Relaxed structures from a DFT study of the etch step *WO2Cl + *Cl → WO2Cl2(g) (the W is an adatom, and takes Cl from the terrace) on W(110) with 3.5 Cl per nm² on its terrace

They can include metastable forms and reference structures, such as a clean host or a free molecule. Learned potentials proposed many of the starting structures, and made any amorphous part.

A slab (Cl5O2W65), relaxed in r2SCAN+rVV10 with the first 32 atoms held:
72
Lattice="10.9511 0 0 -3.6504 10.3248 0 0 0 22.5" pbc="T T F"
W 0.913 1.291 6
W 3.65 1.291 6
W 6.388 1.291 6
W 9.126 1.291 6
W 0 3.872 6
W 2.738 3.872 6
W 5.475 3.872 6
W 8.213 3.872 6
W -0.913 6.453 6
W 1.825 6.453 6
W 4.563 6.453 6
W 7.301 6.453 6
W -1.825 9.034 6
W 0.913 9.034 6
W 3.65 9.034 6
W 6.388 9.034 6
W 0 0 8.235
W 2.738 0 8.235
W 5.476 0 8.235
W 8.213 0 8.235
W -0.913 2.581 8.235
W 1.825 2.581 8.235
W 4.563 2.581 8.235
W 7.301 2.581 8.235
W -1.825 5.162 8.235
W 0.913 5.162 8.235
W 3.65 5.162 8.235
W 6.388 5.162 8.235
W -2.738 7.744 8.235
W 0 7.744 8.235
W 2.738 7.744 8.235
W 5.475 7.744 8.235
W 0.91 1.283 10.479
W 3.649 1.286 10.48
W 6.378 1.297 10.485
W 9.111 1.302 10.493
W -0.012 3.862 10.463
W 2.724 3.876 10.483
W 5.476 3.872 10.465
W 8.204 3.879 10.482
W 1.838 6.435 10.481
W -0.898 6.455 10.472
W 4.57 6.465 10.479
W 7.308 6.458 10.477
W -1.816 9.025 10.462
W 0.905 9.027 10.468
W 6.395 9.036 10.48
W 3.658 9.056 10.453
W 10.933 0.012 12.618
W -0.862 2.533 12.644
W 1.765 2.607 12.636
W 4.549 2.598 12.637
W -1.815 5.154 12.625
W 6.374 5.174 12.638
W -0.011 7.79 12.631
W 1.838 10.3 12.646
W 4.615 10.274 12.644
W 7.227 2.63 12.74
W 0.881 5.151 12.745
W -2.698 7.711 12.661
W 2.73 7.733 12.659
W 5.44 7.795 12.661
W -0.873 10.307 12.663
W 3.705 5.149 12.757
Cl 6.933 0.795 14.564
Cl 3.063 1.739 14.565
Cl 8.868 3.527 14.567
Cl 6.687 6.851 14.581
O 0.836 5.332 14.755
O 3.66 5.257 14.798
W 2.293 6.441 14.862
Cl 2.364 8.02 16.495

A slab (Cl5O2W65), relaxed in r2SCAN+rVV10 with the first 32 atoms held:
72
Lattice="10.9511 0 0 -3.6504 10.3248 0 0 0 22.5" pbc="T T F"
W 0.913 1.291 6
W 3.65 1.291 6
W 6.388 1.291 6
W 9.126 1.291 6
W 0 3.872 6
W 2.738 3.872 6
W 5.475 3.872 6
W 8.213 3.872 6
W -0.913 6.453 6
W 1.825 6.453 6
W 4.563 6.453 6
W 7.301 6.453 6
W -1.825 9.034 6
W 0.913 9.034 6
W 3.65 9.034 6
W 6.388 9.034 6
W 0 0 8.235
W 2.738 0 8.235
W 5.476 0 8.235
W 8.213 0 8.235
W -0.913 2.581 8.235
W 1.825 2.581 8.235
W 4.563 2.581 8.235
W 7.301 2.581 8.235
W -1.825 5.162 8.235
W 0.913 5.162 8.235
W 3.65 5.162 8.235
W 6.388 5.162 8.235
W -2.738 7.744 8.235
W 0 7.744 8.235
W 2.738 7.744 8.235
W 5.475 7.744 8.235
W 0.914 1.288 10.475
W 3.659 1.291 10.475
W 6.39 1.292 10.476
W 9.135 1.288 10.496
W -0.013 3.861 10.471
W 2.734 3.881 10.475
W 5.47 3.874 10.486
W 8.219 3.86 10.452
W -0.896 6.442 10.492
W 1.838 6.441 10.49
W 7.31 6.448 10.476
W 4.566 6.453 10.455
W -1.825 9.033 10.486
W 0.934 9.026 10.457
W 6.396 9.025 10.484
W 3.657 9.054 10.451
W 1.858 2.538 12.624
W 4.505 2.583 12.645
W 9.964 2.629 12.644
W 6.414 5.185 12.596
W 5.52 7.725 12.625
W -0.877 10.277 12.604
W 4.532 10.32 12.621
W 7.331 2.554 12.66
W 0.924 5.11 12.737
W -1.803 5.155 12.667
W 2.723 7.731 12.656
W -2.717 7.764 12.656
W 0.029 7.76 12.693
W -3.589 10.294 12.741
W 1.85 10.294 12.668
W 3.747 5.147 12.764
Cl 5.775 1.736 14.589
Cl 0.353 1.807 14.551
Cl -1.534 6.868 14.597
Cl 5.731 9.371 14.571
O 0.915 5.227 14.735
O 3.711 5.283 14.812
W 2.313 6.415 14.864
Cl 2.347 7.991 16.503

A slab (Cl5O2W65), relaxed in r2SCAN+rVV10 with the first 32 atoms held:
72
Lattice="10.9511 0 0 -3.6504 10.3248 0 0 0 22.5" pbc="T T F"
W 0.913 1.291 6
W 3.65 1.291 6
W 6.388 1.291 6
W 9.126 1.291 6
W 0 3.872 6
W 2.738 3.872 6
W 5.475 3.872 6
W 8.213 3.872 6
W -0.913 6.453 6
W 1.825 6.453 6
W 4.563 6.453 6
W 7.301 6.453 6
W -1.825 9.034 6
W 0.913 9.034 6
W 3.65 9.034 6
W 6.388 9.034 6
W 0 0 8.235
W 2.738 0 8.235
W 5.476 0 8.235
W 8.213 0 8.235
W -0.913 2.581 8.235
W 1.825 2.581 8.235
W 4.563 2.581 8.235
W 7.301 2.581 8.235
W -1.825 5.162 8.235
W 0.913 5.162 8.235
W 3.65 5.162 8.235
W 6.388 5.162 8.235
W -2.738 7.744 8.235
W 0 7.744 8.235
W 2.738 7.744 8.235
W 5.475 7.744 8.235
W 3.659 9.051 10.441
W 0.915 1.287 10.478
W 3.655 1.303 10.466
W 6.385 1.295 10.478
W 9.129 1.291 10.476
W -0.002 3.857 10.461
W 2.729 3.883 10.48
W 5.47 3.868 10.48
W 8.221 3.872 10.462
W -0.901 6.449 10.487
W 1.838 6.439 10.483
W 4.567 6.46 10.481
W 7.297 6.451 10.477
W -1.819 9.031 10.478
W 0.92 9.019 10.473
W 6.403 9.014 10.48
W 5.515 -0.001 12.641
W 1.847 2.512 12.64
W 4.497 2.595 12.647
W -1.795 5.115 12.601
W 6.429 5.164 12.634
W 5.451 7.799 12.646
W -0.892 10.293 12.625
W 4.594 10.287 12.606
W 10.93 0.032 12.651
W 7.331 2.587 12.666
W 9.977 2.588 12.661
W 3.721 5.139 12.749
W 0.055 7.725 12.662
W -2.695 7.756 12.713
W 2.746 7.762 12.673
W 0.866 5.152 12.763
Cl 0.337 1.747 14.596
Cl 5.804 1.711 14.555
Cl 6.668 6.819 14.57
Cl -1.181 8.681 14.614
O 0.883 5.275 14.765
O 3.685 5.273 14.796
W 2.307 6.437 14.864
Cl 2.304 7.994 16.521

A slab (Cl5O2W65), relaxed in r2SCAN+rVV10 with the first 32 atoms held:
72
Lattice="10.9511 0 0 -3.6504 10.3248 0 0 0 22.5" pbc="T T F"
W 0.913 1.291 6
W 3.65 1.291 6
W 6.388 1.291 6
W 9.126 1.291 6
W 0 3.872 6
W 2.738 3.872 6
W 5.475 3.872 6
W 8.213 3.872 6
W -0.913 6.453 6
W 1.825 6.453 6
W 4.563 6.453 6
W 7.301 6.453 6
W -1.825 9.034 6
W 0.913 9.034 6
W 3.65 9.034 6
W 6.388 9.034 6
W 0 0 8.235
W 2.738 0 8.235
W 5.476 0 8.235
W 8.213 0 8.235
W -0.913 2.581 8.235
W 1.825 2.581 8.235
W 4.563 2.581 8.235
W 7.301 2.581 8.235
W -1.825 5.162 8.235
W 0.913 5.162 8.235
W 3.65 5.162 8.235
W 6.388 5.162 8.235
W -2.738 7.744 8.235
W 0 7.744 8.235
W 2.738 7.744 8.235
W 5.475 7.744 8.235
W 3.658 9.051 10.441
W 0.915 1.287 10.478
W 3.655 1.303 10.466
W 6.385 1.295 10.478
W 9.129 1.291 10.476
W -0.002 3.857 10.46
W 2.729 3.883 10.48
W 5.47 3.868 10.481
W 8.221 3.871 10.462
W -0.901 6.45 10.487
W 1.838 6.439 10.483
W 4.567 6.46 10.481
W 7.297 6.451 10.477
W -1.819 9.032 10.478
W 0.92 9.019 10.472
W 6.402 9.013 10.48
W 5.514 -0.001 12.64
W 1.848 2.513 12.64
W 4.498 2.595 12.647
W -1.794 5.114 12.601
W 6.43 5.164 12.634
W 5.451 7.799 12.646
W -0.892 10.294 12.626
W 4.594 10.286 12.606
W 10.929 0.031 12.651
W 7.331 2.587 12.666
W 9.978 2.588 12.661
W 0.054 7.725 12.66
W -2.695 7.755 12.713
W 2.745 7.763 12.671
W 3.72 5.14 12.75
W 0.866 5.152 12.762
Cl 0.337 1.746 14.596
Cl 5.807 1.71 14.555
Cl 6.671 6.819 14.569
Cl -1.178 8.678 14.615
O 0.88 5.285 14.764
O 3.686 5.275 14.796
W 2.31 6.44 14.863
Cl 2.358 8.012 16.505

A slab (Cl3W64), relaxed in r2SCAN+rVV10 with the first 32 atoms held:
67
Lattice="10.9511 0 0 -3.6504 10.3248 0 0 0 22.5" pbc="T T F"
W 0.913 1.291 6
W 3.65 1.291 6
W 6.388 1.291 6
W 9.126 1.291 6
W 0 3.872 6
W 2.738 3.872 6
W 5.475 3.872 6
W 8.213 3.872 6
W -0.913 6.453 6
W 1.825 6.453 6
W 4.563 6.453 6
W 7.301 6.453 6
W -1.825 9.034 6
W 0.913 9.034 6
W 3.65 9.034 6
W 6.388 9.034 6
W 0 0 8.235
W 2.738 0 8.235
W 5.476 0 8.235
W 8.213 0 8.235
W -0.913 2.581 8.235
W 1.825 2.581 8.235
W 4.563 2.581 8.235
W 7.301 2.581 8.235
W -1.825 5.162 8.235
W 0.913 5.162 8.235
W 3.65 5.162 8.235
W 6.388 5.162 8.235
W -2.738 7.744 8.235
W 0 7.744 8.235
W 2.738 7.744 8.235
W 5.475 7.744 8.235
W 0.912 1.293 10.485
W 3.657 1.293 10.49
W 6.388 1.292 10.485
W 9.129 1.29 10.482
W 0.006 3.866 10.485
W 2.751 3.875 10.468
W 5.483 3.856 10.478
W 8.224 3.874 10.466
W 4.569 6.448 10.481
W -0.915 6.455 10.474
W 1.827 6.453 10.471
W 7.3 6.451 10.491
W -1.818 9.04 10.469
W 0.914 9.024 10.465
W 3.65 9.033 10.479
W 6.394 9.018 10.477
W -1.768 5.127 12.632
W 0.921 5.175 12.629
W 3.647 5.158 12.621
W 0.002 7.731 12.637
W 2.752 7.747 12.637
W -0.878 10.274 12.618
W 4.61 10.284 12.622
W 1.867 2.565 12.675
W 4.501 2.609 12.664
W 7.34 2.585 12.668
W 9.981 2.602 12.672
W 6.411 5.153 12.65
W -2.695 7.753 12.671
W 5.433 7.767 12.665
W -3.629 10.316 12.66
W 1.844 10.293 12.672
Cl 0.356 1.7 14.569
Cl 5.827 1.692 14.552
Cl 6.755 6.847 14.566

A slab (Cl3W64), relaxed in r2SCAN+rVV10 with the first 32 atoms held:
67
Lattice="10.9511 0 0 -3.6504 10.3248 0 0 0 22.5" pbc="T T F"
W 0.913 1.291 6
W 3.65 1.291 6
W 6.388 1.291 6
W 9.126 1.291 6
W 0 3.872 6
W 2.738 3.872 6
W 5.475 3.872 6
W 8.213 3.872 6
W -0.913 6.453 6
W 1.825 6.453 6
W 4.563 6.453 6
W 7.301 6.453 6
W -1.825 9.034 6
W 0.913 9.034 6
W 3.65 9.034 6
W 6.388 9.034 6
W 0 0 8.235
W 2.738 0 8.235
W 5.476 0 8.235
W 8.213 0 8.235
W -0.913 2.581 8.235
W 1.825 2.581 8.235
W 4.563 2.581 8.235
W 7.301 2.581 8.235
W -1.825 5.162 8.235
W 0.913 5.162 8.235
W 3.65 5.162 8.235
W 6.388 5.162 8.235
W -2.738 7.744 8.235
W 0 7.744 8.235
W 2.738 7.744 8.235
W 5.475 7.744 8.235
W 0.925 1.282 10.458
W 3.653 1.284 10.485
W 6.401 1.292 10.463
W 9.133 1.285 10.488
W 0.008 3.867 10.488
W 2.735 3.87 10.485
W 5.474 3.875 10.477
W 8.215 3.871 10.463
W -0.909 6.44 10.463
W 1.825 6.448 10.49
W 4.574 6.445 10.458
W 7.298 6.454 10.477
W -1.818 9.034 10.485
W 0.911 9.035 10.48
W 3.655 9.036 10.49
W 6.389 9.037 10.485
W 4.617 2.565 12.616
W 7.314 2.575 12.63
W 10.03 2.587 12.619
W -1.815 5.152 12.63
W 6.389 5.161 12.638
W -2.704 7.698 12.616
W 2.781 7.713 12.608
W 2.674 0.045 12.668
W 8.157 0.023 12.675
W 1.853 2.554 12.662
W 3.688 5.15 12.67
W 0.872 5.209 12.675
W 0.027 7.715 12.673
W 5.5 7.713 12.669
W -3.616 10.308 12.663
W 1.862 10.309 12.673
Cl 2.155 4.277 14.571
Cl 0.33 9.446 14.555
Cl 5.811 9.448 14.572

A slab (Cl3W64), relaxed in r2SCAN+rVV10 with the first 32 atoms held:
67
Lattice="10.9511 0 0 -3.6504 10.3248 0 0 0 22.5" pbc="T T F"
W 0.913 1.291 6
W 3.65 1.291 6
W 6.388 1.291 6
W 9.126 1.291 6
W 0 3.872 6
W 2.738 3.872 6
W 5.475 3.872 6
W 8.213 3.872 6
W -0.913 6.453 6
W 1.825 6.453 6
W 4.563 6.453 6
W 7.301 6.453 6
W -1.825 9.034 6
W 0.913 9.034 6
W 3.65 9.034 6
W 6.388 9.034 6
W 0 0 8.235
W 2.738 0 8.235
W 5.476 0 8.235
W 8.213 0 8.235
W -0.913 2.581 8.235
W 1.825 2.581 8.235
W 4.563 2.581 8.235
W 7.301 2.581 8.235
W -1.825 5.162 8.235
W 0.913 5.162 8.235
W 3.65 5.162 8.235
W 6.388 5.162 8.235
W -2.738 7.744 8.235
W 0 7.744 8.235
W 2.738 7.744 8.235
W 5.475 7.744 8.235
W 0.913 1.279 10.467
W 3.646 1.292 10.478
W 6.393 1.279 10.468
W 9.122 1.302 10.47
W 0.006 3.873 10.491
W 2.737 3.875 10.486
W 5.483 3.875 10.479
W 8.213 3.876 10.483
W 1.822 6.446 10.478
W 7.305 6.448 10.482
W -0.901 6.455 10.464
W 4.571 6.458 10.476
W -1.826 9.03 10.47
W 0.913 9.028 10.472
W 3.652 9.032 10.492
W 6.379 9.033 10.481
W 0.023 -0.001 12.626
W 2.746 0.008 12.639
W 5.437 0.032 12.633
W -0.88 2.534 12.616
W 4.595 2.546 12.62
W 0.017 7.75 12.631
W -2.736 7.767 12.623
W 8.213 0.04 12.675
W 7.316 2.543 12.676
W 1.835 2.557 12.681
W 3.682 5.128 12.653
W -1.792 5.151 12.665
W 0.847 5.194 12.667
W 6.316 5.192 12.668
W 5.537 7.708 12.662
W 2.711 7.77 12.65
Cl 7.637 4.276 14.549
Cl 2.161 4.29 14.562
Cl 4.232 8.637 14.555

A slab (Cl5O2W65), relaxed in r2SCAN+rVV10 with the first 32 atoms held:
72
Lattice="10.9511 0 0 -3.6504 10.3248 0 0 0 22.5" pbc="T T F"
W 0.913 1.291 6
W 3.65 1.291 6
W 6.388 1.291 6
W 9.126 1.291 6
W 0 3.872 6
W 2.738 3.872 6
W 5.475 3.872 6
W 8.213 3.872 6
W -0.913 6.453 6
W 1.825 6.453 6
W 4.563 6.453 6
W 7.301 6.453 6
W -1.825 9.034 6
W 0.913 9.034 6
W 3.65 9.034 6
W 6.388 9.034 6
W 0 0 8.235
W 2.738 0 8.235
W 5.476 0 8.235
W 8.213 0 8.235
W -0.913 2.581 8.235
W 1.825 2.581 8.235
W 4.563 2.581 8.235
W 7.301 2.581 8.235
W -1.825 5.162 8.235
W 0.913 5.162 8.235
W 3.65 5.162 8.235
W 6.388 5.162 8.235
W -2.738 7.744 8.235
W 0 7.744 8.235
W 2.738 7.744 8.235
W 5.475 7.744 8.235
W 7.323 6.481 10.44
W 0.905 1.289 10.478
W 3.635 1.269 10.457
W 6.372 1.304 10.502
W 9.118 1.298 10.469
W 0.007 3.877 10.475
W 2.755 3.863 10.491
W 5.464 3.873 10.474
W 8.197 3.875 10.466
W 1.843 6.432 10.489
W -0.902 6.453 10.475
W 4.564 6.461 10.473
W -1.814 9.04 10.47
W 0.918 9.031 10.47
W 3.651 9.037 10.488
W 6.373 9.044 10.467
W 5.42 0.001 12.641
W 1.751 2.584 12.636
W 9.99 2.595 12.606
W -1.784 5.144 12.626
W 6.437 5.195 12.599
W 2.782 7.734 12.643
W 8.187 7.741 12.606
W 5.48 7.76 12.643
W -0.878 10.243 12.634
W 8.255 0.015 12.668
W 10.905 0.022 12.653
W 4.528 2.496 12.739
W 7.303 2.639 12.735
W 0.97 5.104 12.671
W -0.055 7.74 12.655
W 3.649 5.233 12.822
Cl 1.509 0.867 14.547
Cl -0.312 6.017 14.587
Cl 6.716 6.899 14.638
Cl 3.071 9.46 14.561
O 4.389 2.391 14.725
W 5.363 3.953 14.725
O 3.982 5.16 14.827
Cl 7.416 2.901 15.386

A slab (Cl5O2W65), relaxed in r2SCAN+rVV10 with the first 32 atoms held:
72
Lattice="10.9511 0 0 -3.6504 10.3248 0 0 0 22.5" pbc="T T F"
W 0.913 1.291 6
W 3.65 1.291 6
W 6.388 1.291 6
W 9.126 1.291 6
W 0 3.872 6
W 2.738 3.872 6
W 5.475 3.872 6
W 8.213 3.872 6
W -0.913 6.453 6
W 1.825 6.453 6
W 4.563 6.453 6
W 7.301 6.453 6
W -1.825 9.034 6
W 0.913 9.034 6
W 3.65 9.034 6
W 6.388 9.034 6
W 0 0 8.235
W 2.738 0 8.235
W 5.476 0 8.235
W 8.213 0 8.235
W -0.913 2.581 8.235
W 1.825 2.581 8.235
W 4.563 2.581 8.235
W 7.301 2.581 8.235
W -1.825 5.162 8.235
W 0.913 5.162 8.235
W 3.65 5.162 8.235
W 6.388 5.162 8.235
W -2.738 7.744 8.235
W 0 7.744 8.235
W 2.738 7.744 8.235
W 5.475 7.744 8.235
W 7.322 6.479 10.445
W 0.903 1.287 10.475
W 3.636 1.272 10.456
W 6.362 1.319 10.482
W 9.109 1.295 10.475
W 0.006 3.874 10.473
W 2.756 3.865 10.486
W 5.463 3.876 10.481
W 8.194 3.875 10.464
W 1.839 6.445 10.51
W -0.908 6.454 10.477
W 4.567 6.462 10.476
W -1.817 9.034 10.476
W 0.912 9.032 10.48
W 3.648 9.04 10.476
W 6.376 9.035 10.463
W 8.235 0.027 12.611
W 1.751 2.589 12.635
W 9.986 2.601 12.605
W -1.795 5.149 12.62
W 6.441 5.199 12.603
W 2.804 7.72 12.647
W 8.185 7.749 12.625
W -0.929 10.281 12.622
W 1.806 10.304 12.63
W 10.912 0.024 12.651
W 4.52 2.477 12.744
W 7.295 2.632 12.739
W 0.97 5.086 12.661
W -0.08 7.765 12.733
W 5.426 7.8 12.654
W 3.644 5.21 12.837
Cl 1.499 0.89 14.56
Cl -0.35 5.936 14.579
Cl 6.704 6.922 14.612
Cl 1.576 8.672 14.577
O 4.396 2.364 14.73
W 5.36 3.933 14.728
O 3.975 5.14 14.833
Cl 7.425 2.913 15.389

A slab (Cl5O2W65), relaxed in r2SCAN+rVV10 with the first 32 atoms held:
72
Lattice="10.9511 0 0 -3.6504 10.3248 0 0 0 22.5" pbc="T T F"
W 0.913 1.291 6
W 3.65 1.291 6
W 6.388 1.291 6
W 9.126 1.291 6
W 0 3.872 6
W 2.738 3.872 6
W 5.475 3.872 6
W 8.213 3.872 6
W -0.913 6.453 6
W 1.825 6.453 6
W 4.563 6.453 6
W 7.301 6.453 6
W -1.825 9.034 6
W 0.913 9.034 6
W 3.65 9.034 6
W 6.388 9.034 6
W 0 0 8.235
W 2.738 0 8.235
W 5.476 0 8.235
W 8.213 0 8.235
W -0.913 2.581 8.235
W 1.825 2.581 8.235
W 4.563 2.581 8.235
W 7.301 2.581 8.235
W -1.825 5.162 8.235
W 0.913 5.162 8.235
W 3.65 5.162 8.235
W 6.388 5.162 8.235
W -2.738 7.744 8.235
W 0 7.744 8.235
W 2.738 7.744 8.235
W 5.475 7.744 8.235
W 7.323 6.478 10.446
W 0.907 1.285 10.472
W 3.641 1.269 10.457
W 6.372 1.314 10.488
W 9.113 1.295 10.483
W 0.008 3.87 10.481
W 2.761 3.857 10.483
W 5.466 3.874 10.48
W 8.202 3.871 10.464
W -0.906 6.445 10.47
W 1.839 6.442 10.494
W 4.57 6.458 10.476
W -1.813 9.03 10.478
W 0.915 9.031 10.479
W 3.652 9.041 10.474
W 6.389 9.031 10.463
W 1.804 2.553 12.635
W 9.997 2.602 12.629
W -1.776 5.155 12.624
W 6.458 5.189 12.607
W 2.795 7.706 12.622
W 8.173 7.762 12.622
W -0.943 10.294 12.613
W 1.857 10.263 12.644
W 4.536 10.324 12.613
W 4.509 2.488 12.74
W 7.314 2.624 12.742
W 0.986 5.138 12.652
W -0.026 7.715 12.718
W 5.439 7.788 12.656
W -3.641 10.32 12.653
W 3.652 5.194 12.839
Cl 0.285 1.714 14.596
Cl -0.329 5.925 14.608
Cl 6.707 6.875 14.626
Cl 0.354 9.505 14.581
O 4.403 2.352 14.729
W 5.37 3.918 14.728
O 3.988 5.134 14.834
Cl 7.426 2.897 15.396

A slab (Cl5O2W65), relaxed in r2SCAN+rVV10 with the first 32 atoms held:
72
Lattice="10.9511 0 0 -3.6504 10.3248 0 0 0 22.5" pbc="T T F"
W 0.913 1.291 6
W 3.65 1.291 6
W 6.388 1.291 6
W 9.126 1.291 6
W 0 3.872 6
W 2.738 3.872 6
W 5.475 3.872 6
W 8.213 3.872 6
W -0.913 6.453 6
W 1.825 6.453 6
W 4.563 6.453 6
W 7.301 6.453 6
W -1.825 9.034 6
W 0.913 9.034 6
W 3.65 9.034 6
W 6.388 9.034 6
W 0 0 8.235
W 2.738 0 8.235
W 5.476 0 8.235
W 8.213 0 8.235
W -0.913 2.581 8.235
W 1.825 2.581 8.235
W 4.563 2.581 8.235
W 7.301 2.581 8.235
W -1.825 5.162 8.235
W 0.913 5.162 8.235
W 3.65 5.162 8.235
W 6.388 5.162 8.235
W -2.738 7.744 8.235
W 0 7.744 8.235
W 2.738 7.744 8.235
W 5.475 7.744 8.235
W 3.639 1.272 10.443
W 7.327 6.48 10.442
W 0.901 1.292 10.472
W 6.369 1.308 10.502
W 9.119 1.298 10.478
W 0.007 3.871 10.481
W 2.763 3.857 10.489
W 5.464 3.871 10.479
W 8.203 3.872 10.467
W 1.845 6.433 10.488
W -0.905 6.451 10.479
W 4.568 6.457 10.473
W -1.814 9.038 10.462
W 0.921 9.028 10.47
W 3.652 9.038 10.486
W 6.386 9.034 10.465
W 1.792 2.543 12.629
W 10.001 2.604 12.637
W -1.77 5.141 12.63
W 6.456 5.197 12.598
W 5.476 7.761 12.638
W 8.187 7.775 12.634
W -0.897 10.242 12.59
W 1.772 10.312 12.641
W 4.565 10.314 12.645
W 7.288 10.32 12.649
W 7.311 2.634 12.735
W 0.974 5.132 12.654
W -0.035 7.725 12.664
W 2.789 7.728 12.651
W 4.499 2.474 12.758
W 3.654 5.226 12.823
Cl 0.313 1.697 14.593
Cl -0.312 6.012 14.594
Cl 6.724 6.894 14.63
Cl 3.046 9.45 14.583
O 4.385 2.384 14.739
W 5.371 3.943 14.72
O 3.997 5.161 14.822
Cl 7.418 2.874 15.371

A slab (Cl5O2W65), relaxed in r2SCAN+rVV10 with the first 32 atoms held:
72
Lattice="10.9511 0 0 -3.6504 10.3248 0 0 0 22.5" pbc="T T F"
W 0.913 1.291 6
W 3.65 1.291 6
W 6.388 1.291 6
W 9.126 1.291 6
W 0 3.872 6
W 2.738 3.872 6
W 5.475 3.872 6
W 8.213 3.872 6
W -0.913 6.453 6
W 1.825 6.453 6
W 4.563 6.453 6
W 7.301 6.453 6
W -1.825 9.034 6
W 0.913 9.034 6
W 3.65 9.034 6
W 6.388 9.034 6
W 0 0 8.235
W 2.738 0 8.235
W 5.476 0 8.235
W 8.213 0 8.235
W -0.913 2.581 8.235
W 1.825 2.581 8.235
W 4.563 2.581 8.235
W 7.301 2.581 8.235
W -1.825 5.162 8.235
W 0.913 5.162 8.235
W 3.65 5.162 8.235
W 6.388 5.162 8.235
W -2.738 7.744 8.235
W 0 7.744 8.235
W 2.738 7.744 8.235
W 5.475 7.744 8.235
W 3.647 1.268 10.44
W 7.327 6.481 10.442
W 0.892 1.293 10.479
W 6.371 1.315 10.494
W 9.109 1.294 10.491
W 0.006 3.878 10.478
W 2.756 3.855 10.484
W 5.466 3.875 10.482
W 8.218 3.871 10.496
W -0.911 6.449 10.472
W 1.851 6.445 10.482
W 4.566 6.462 10.478
W -1.818 9.033 10.458
W 0.918 9.022 10.475
W 3.636 9.038 10.464
W 6.385 9.041 10.479
W 8.193 0.034 12.649
W 1.834 2.542 12.598
W 0.944 5.118 12.644
W -1.822 5.165 12.636
W 6.438 5.189 12.617
W 2.778 7.72 12.649
W -0.041 7.758 12.649
W 5.413 7.792 12.61
W -3.596 10.302 12.635
W -0.967 10.322 12.584
W 1.832 10.289 12.642
W 10.029 2.587 12.718
W 7.243 2.666 12.748
W -2.706 7.724 12.659
W 4.506 2.465 12.769
W 3.619 5.194 12.833
Cl 9.711 0.764 14.575
Cl -0.53 4.368 14.597
Cl 6.671 6.955 14.59
Cl 1.485 8.601 14.582
O 4.338 2.386 14.745
W 5.321 3.95 14.737
O 3.938 5.169 14.821
Cl 7.36 2.925 15.423

A slab (Cl5O2W65), relaxed in r2SCAN+rVV10 with the first 32 atoms held:
72
Lattice="10.9511 0 0 -3.6504 10.3248 0 0 0 22.5" pbc="T T F"
W 0.913 1.291 6
W 3.65 1.291 6
W 6.388 1.291 6
W 9.126 1.291 6
W 0 3.872 6
W 2.738 3.872 6
W 5.475 3.872 6
W 8.213 3.872 6
W -0.913 6.453 6
W 1.825 6.453 6
W 4.563 6.453 6
W 7.301 6.453 6
W -1.825 9.034 6
W 0.913 9.034 6
W 3.65 9.034 6
W 6.388 9.034 6
W 0 0 8.235
W 2.738 0 8.235
W 5.476 0 8.235
W 8.213 0 8.235
W -0.913 2.581 8.235
W 1.825 2.581 8.235
W 4.563 2.581 8.235
W 7.301 2.581 8.235
W -1.825 5.162 8.235
W 0.913 5.162 8.235
W 3.65 5.162 8.235
W 6.388 5.162 8.235
W -2.738 7.744 8.235
W 0 7.744 8.235
W 2.738 7.744 8.235
W 5.475 7.744 8.235
W 0.908 1.282 10.479
W 3.644 1.28 10.46
W 6.371 1.318 10.471
W 9.124 1.286 10.468
W 0.006 3.871 10.473
W 2.756 3.867 10.481
W 5.46 3.888 10.491
W 8.201 3.869 10.47
W 1.835 6.45 10.49
W -0.919 6.456 10.481
W 4.57 6.459 10.473
W 7.328 6.473 10.491
W -1.818 9.026 10.49
W 0.921 9.04 10.459
W 3.643 9.042 10.459
W 6.39 9.025 10.469
W 8.241 0.039 12.607
W 1.776 2.58 12.635
W 9.983 2.616 12.631
W -1.778 5.096 12.649
W 0.956 5.093 12.62
W 2.783 7.714 12.642
W 5.402 7.803 12.61
W -0.906 10.298 12.616
W 1.822 10.31 12.629
W 10.938 0.014 12.656
W 7.305 2.6 12.651
W 6.395 5.129 12.693
W 8.197 7.741 12.727
W -0.022 7.77 12.683
W 4.555 2.497 12.766
W 3.627 5.208 12.797
Cl 1.514 0.895 14.561
Cl -1.289 6.676 14.577
Cl 6.54 7.036 14.613
Cl 1.599 8.67 14.587
O 4.44 2.422 14.755
O 3.844 5.154 14.832
W 5.286 4.053 14.85
Cl 6.949 3.97 16.419
